Relaxed structures from a DFT study of the (11-24)[1-100] symmetric tilt grain boundary in AlB2-type TiB2

They can include metastable forms and reference structures, such as a clean host or a free molecule. Learned potentials proposed many of the starting structures, and made any amorphous part.

The cleaved cell (132 B and 66 Ti atoms, net moment 0.7 μB), relaxed in r2SCAN:
198
Lattice="10.4782 0 0 0 6.8542 0 0 0 37.3177" pbc="T T F"
Ti 1.343 1.208 7.045
Ti 6.519 1.207 7.046
B 3.119 4.416 7.071
B 4.74 4.417 7.071
B 8.346 4.66 7.097
B 9.989 4.659 7.097
B 2.014 3.292 7.5
B 5.847 3.292 7.493
B 0.358 3.259 7.637
B 7.501 3.259 7.635
Ti 3.93 2.166 7.706
Ti 3.928 6.422 7.688
Ti 9.168 6.6 7.739
B 8.298 1.874 8.303
B 10.039 1.874 8.302
Ti 1.314 5.299 8.35
Ti 6.543 5.299 8.35
B 0.466 0.561 9.047
B 2.242 0.552 9.004
B 5.615 0.554 9.003
B 7.392 0.561 9.047
Ti 9.168 3.964 9.13
Ti 3.929 4.057 9.245
Ti 1.337 2.642 9.758
Ti 6.523 2.643 9.759
B 3.05 6.086 9.81
B 4.808 6.086 9.81
B 8.291 6.08 9.799
B 10.045 6.08 9.8
Ti 3.928 1.304 10.542
Ti 9.168 1.311 10.487
B 0.437 4.736 10.503
B 2.173 4.743 10.527
B 5.685 4.744 10.527
B 7.421 4.737 10.503
B 3.051 3.404 11.244
B 4.805 3.403 11.245
B 8.292 3.402 11.217
B 10.044 3.403 11.215
Ti 1.32 6.841 11.211
Ti 6.537 6.843 11.21
B 0.438 2.073 11.925
B 2.181 2.071 11.934
B 5.677 2.07 11.934
B 7.419 2.072 11.925
Ti 3.929 5.503 11.947
Ti 9.168 5.509 11.937
B 3.055 0.741 12.65
B 8.295 0.741 12.64
B 10.04 0.74 12.636
Ti 1.307 4.163 12.649
Ti 6.551 4.168 12.645
B 4.803 0.742 12.653
Ti 3.932 2.836 13.373
Ti 9.164 2.832 13.357
B 0.435 6.26 13.353
B 2.181 6.26 13.359
B 5.677 6.263 13.359
B 7.421 6.263 13.353
Ti 1.309 1.493 14.074
Ti 6.549 1.497 14.071
B 3.056 4.925 14.076
B 4.805 4.926 14.074
B 8.293 4.927 14.069
B 10.04 4.925 14.071
Ti 3.927 0.159 14.789
Ti 9.169 0.161 14.78
B 0.435 3.586 14.786
B 2.182 3.585 14.788
B 5.676 3.59 14.78
B 7.423 3.591 14.779
B 3.052 2.241 15.491
B 10.043 2.241 15.487
B 4.802 2.255 15.499
B 8.296 2.254 15.496
Ti 1.308 5.687 15.477
Ti 6.549 5.693 15.502
B 0.442 0.909 16.218
B 2.175 0.908 16.219
B 5.673 0.921 16.226
B 7.425 0.921 16.224
Ti 3.921 4.35 16.219
Ti 9.176 4.35 16.214
Ti 1.309 2.987 16.906
Ti 6.549 3.027 16.906
B 3.025 6.443 16.961
B 10.07 6.443 16.957
B 4.779 6.457 16.955
B 8.319 6.458 16.953
Ti 3.916 1.649 17.601
Ti 9.181 1.651 17.598
B 0.461 5.113 17.611
B 2.156 5.111 17.612
B 5.682 5.148 17.606
B 7.416 5.149 17.606
B 3.026 3.73 18.238
B 10.069 3.73 18.236
B 4.853 3.771 18.254
B 8.245 3.771 18.252
Ti 6.549 0.403 18.383
B 0.431 2.395 19.086
B 2.188 2.394 19.087
B 5.667 2.436 19.071
B 7.431 2.437 19.071
Ti 3.898 5.658 19.094
Ti 9.2 5.657 19.094
Ti 1.311 0.181 19.676
Ti 6.549 4.82 19.783
B 4.765 3.534 20.002
B 8.333 3.534 20.001
B 3.012 3.63 19.976
B 10.087 3.631 19.975
Ti 3.939 1.484 20.568
Ti 9.158 1.484 20.568
B 0.455 4.984 20.615
B 2.165 4.984 20.615
B 3.081 6.3 21.208
B 4.864 6.289 21.174
B 8.233 6.289 21.174
B 10.017 6.3 21.208
Ti 6.549 2.696 21.297
Ti 1.31 2.881 21.268
B 0.438 0.771 21.925
B 2.181 0.771 21.925
B 5.677 0.736 21.953
B 7.421 0.736 21.953
Ti 3.963 4.216 21.955
Ti 9.135 4.216 21.955
B 3.058 2.105 22.663
B 4.798 2.082 22.686
B 8.3 2.083 22.686
B 10.039 2.104 22.663
Ti 1.31 5.55 22.687
Ti 6.549 5.538 22.715
Ti 3.94 0.011 23.373
Ti 9.158 0.011 23.373
B 0.435 3.444 23.386
B 2.185 3.444 23.386
B 5.677 3.433 23.375
B 7.421 3.433 23.375
Ti 1.31 1.345 24.083
Ti 6.549 1.334 24.094
B 3.06 4.777 24.099
B 4.805 4.772 24.098
B 8.293 4.772 24.098
B 10.038 4.777 24.099
Ti 3.927 2.689 24.806
Ti 9.171 2.689 24.806
B 0.437 6.115 24.806
B 2.183 6.115 24.806
B 5.676 6.108 24.807
B 7.422 6.108 24.807
B 3.057 0.591 25.521
B 4.8 0.587 25.525
B 8.297 0.587 25.525
B 10.041 0.591 25.521
Ti 1.31 4.022 25.503
Ti 6.549 4.014 25.501
B 0.434 1.93 26.221
B 2.185 1.93 26.221
B 5.672 1.928 26.222
B 7.425 1.928 26.222
Ti 3.929 5.359 26.241
Ti 9.169 5.359 26.241
B 3.059 3.267 26.946
B 4.8 3.267 26.948
B 8.297 3.267 26.948
B 10.039 3.268 26.946
Ti 1.31 6.688 26.943
Ti 6.549 6.686 26.945
B 0.435 4.617 27.648
B 2.184 4.617 27.648
B 5.674 4.617 27.649
B 7.423 4.617 27.649
Ti 3.93 1.162 27.672
Ti 9.168 1.162 27.672
Ti 1.31 2.467 28.308
Ti 6.549 2.465 28.311
B 3.056 5.938 28.422
B 4.804 5.938 28.421
B 8.294 5.938 28.421
B 10.042 5.938 28.422
B 0.439 0.434 29.086
B 2.18 0.434 29.086
B 5.677 0.433 29.091
B 7.42 0.433 29.091
Ti 3.93 3.826 29.12
Ti 9.168 3.826 29.12
B 3.058 1.831 29.71
B 4.801 1.829 29.714
B 8.297 1.829 29.714
B 10.039 1.831 29.71
Ti 1.31 5.156 29.76
Ti 6.549 5.155 29.76
B 0.484 3.196 30.269
B 2.135 3.196 30.269
B 5.723 3.194 30.272
B 7.374 3.194 30.272
